Relaxed structures: I4/mmm Mn3Ga(001) on P4/mmm FePt(001)

1 cell of Mn3Ga(001) on 2 of FePt(001), with [010] along [110]; the film is strained by +1.4% and +1.4% in the plane and −1.6% along its normal. The learned potential PET-MAD placed the film on the substrate, for up to three pairs of terminations. DFT then relaxed up to 6 Å on each side of the interface, with the rest of the substrate held and the rest of the film rigid, and the same atoms of each slab alone.

The interface (8 Fe, 4 Ga, 12 Mn and 8 Pt atoms), relaxed in r2SCAN+rVV10:
32
Lattice="2.7272 2.7272 0 -2.7272 2.7272 0 0 0 40.32" pbc="T T F"
Pt -1.364 1.364 6.644
Pt 1.364 1.364 6.644
Fe 0 0 8.498
Fe 0 2.727 8.498
Pt -1.364 1.364 10.353
Pt 1.364 1.364 10.353
Fe 0 0 12.208
Fe 0 2.727 12.208
Pt -1.364 1.364 14.062
Pt 1.364 1.364 14.062
Fe -2.723 2.727 15.922
Fe 0.004 2.727 15.922
Pt -1.355 1.363 17.803
Pt -1.355 4.091 17.803
Fe -2.72 2.727 19.591
Fe 0.006 2.727 19.597
Mn -1.357 1.363 21.354
Mn -1.357 4.092 21.354
Ga -2.717 2.727 23.245
Mn 0.009 2.727 23.16
Mn -1.353 1.364 24.953
Mn -1.353 4.091 24.953
Mn -2.714 2.727 26.72
Ga 0.013 2.727 26.72
Mn -1.35 1.364 28.511
Mn -1.35 4.091 28.511
Ga -2.714 2.727 30.302
Mn 0.013 2.727 30.302
Mn -1.35 1.364 32.094
Mn -1.35 4.091 32.094
Mn -2.714 2.727 33.885
Ga 0.013 2.727 33.885

The strained slab of I4/mmm Mn3Ga(001) alone (4 Ga and 12 Mn atoms), relaxed in r2SCAN+rVV10:
16
Lattice="2.7272 2.7272 0 -2.7272 2.7272 0 0 0 25.6" pbc="T T F"
Mn -1.015 1.348 6.496
Mn -1.015 4.075 6.496
Mn 0.348 2.712 8.323
Ga -2.379 2.712 8.425
Mn -1.015 1.348 10.133
Mn -1.015 4.075 10.133
Mn -2.379 2.712 11.904
Ga 0.348 2.712 11.904
Mn -1.015 1.348 13.696
Mn -1.015 4.075 13.696
Ga -2.379 2.712 15.487
Mn 0.348 2.712 15.487
Mn -1.015 1.348 17.278
Mn -1.015 4.075 17.278
Mn -2.379 2.712 19.069
Ga 0.348 2.712 19.069

The interface (8 Fe, 4 Ga, 12 Mn and 8 Pt atoms), relaxed in r2SCAN+rVV10:
32
Lattice="2.7272 2.7272 0 -2.7272 2.7272 0 0 0 40.32" pbc="T T F"
Pt -1.364 1.364 6.599
Pt 1.364 1.364 6.599
Fe 0 0 8.454
Fe 0 2.727 8.454
Pt -1.364 1.364 10.308
Pt 1.364 1.364 10.308
Fe 0 0 12.163
Fe 0 2.727 12.163
Pt -1.364 1.364 14.017
Pt 1.364 1.364 14.017
Fe 0 0 15.854
Fe 0 2.727 15.854
Pt -1.364 1.364 17.704
Pt 1.363 1.364 17.707
Fe 0 0 19.513
Fe 0 2.727 19.513
Ga -1.363 1.363 21.291
Mn -1.363 4.09 21.326
Mn -2.726 2.726 23.068
Mn 0.001 2.726 23.068
Ga -1.362 4.089 24.827
Mn 1.365 4.089 24.827
Mn 0.001 2.725 26.62
Mn 0.001 5.452 26.62
Mn -1.362 4.089 28.411
Ga 1.365 4.089 28.411
Mn 0.001 2.725 30.202
Mn 0.001 5.452 30.202
Ga -1.362 4.089 31.993
Mn 1.365 4.089 31.993
Mn 0.001 2.725 33.785
Mn 0.001 5.452 33.785

The strained slab of I4/mmm Mn3Ga(001) alone (4 Ga and 12 Mn atoms), relaxed in r2SCAN+rVV10:
16
Lattice="2.7272 2.7272 0 -2.7272 2.7272 0 0 0 25.6" pbc="T T F"
Mn -1.36 4.086 6.509
Ga 1.368 4.086 6.639
Mn 0.004 2.722 8.331
Mn 0.004 5.449 8.331
Ga -1.36 4.086 10.102
Mn 1.367 4.086 10.122
Mn 0.004 2.722 11.904
Mn 0.004 5.449 11.904
Mn -1.36 4.086 13.696
Ga 1.367 4.086 13.696
Mn 0.004 2.722 15.487
Mn 0.004 5.449 15.487
Ga -1.36 4.086 17.278
Mn 1.367 4.086 17.278
Mn 0.004 2.722 19.069
Mn 0.004 5.449 19.069

The interface (8 Fe, 4 Ga, 12 Mn and 8 Pt atoms), relaxed in r2SCAN+rVV10:
32
Lattice="2.7272 2.7272 0 -2.7272 2.7272 0 0 0 40.96" pbc="T T F"
Fe 0 0 6.762
Fe 0 2.727 6.762
Pt -1.364 1.364 8.616
Pt 1.364 1.364 8.616
Fe 0 0 10.471
Fe 0 2.727 10.471
Pt -1.364 1.364 12.326
Pt 1.364 1.364 12.326
Fe 0 0 14.18
Fe 0 2.727 14.18
Pt -1.363 4.089 16.027
Pt 1.364 4.089 16.031
Fe 0.001 2.724 17.884
Fe 0.001 5.451 17.884
Pt -1.361 4.086 19.725
Pt 1.366 4.086 19.747
Mn 0.004 2.718 21.616
Mn 0.004 5.445 21.616
Mn -1.359 4.08 23.494
Ga 1.369 4.08 23.53
Mn 0.005 2.715 25.267
Mn 0.005 5.442 25.267
Ga -1.358 4.079 27.033
Mn 1.369 4.079 27.033
Mn 0.005 2.715 28.824
Mn 0.006 5.442 28.824
Mn -1.358 4.079 30.615
Ga 1.369 4.079 30.615
Mn 0.005 2.715 32.407
Mn 0.006 5.442 32.407
Ga -1.358 4.079 34.198
Mn 1.369 4.079 34.198

The slab of P4/mmm FePt(001) alone (8 Fe and 8 Pt atoms), relaxed in r2SCAN+rVV10:
16
Lattice="2.7272 2.7272 0 -2.7272 2.7272 0 0 0 26.88" pbc="T T F"
Fe 0 0 6.949
Fe 0 2.727 6.949
Pt -1.364 1.364 8.804
Pt 1.364 1.364 8.804
Fe 0 0 10.658
Fe 0 2.727 10.658
Pt -1.364 1.364 12.513
Pt 1.364 1.364 12.513
Fe 0 0 14.367
Fe 0 2.727 14.367
Pt -1.364 1.364 16.214
Pt 1.364 1.364 16.214
Fe 0 0 18.096
Fe 0 2.727 18.096
Pt -1.364 1.364 19.852
Pt 1.363 1.364 19.852
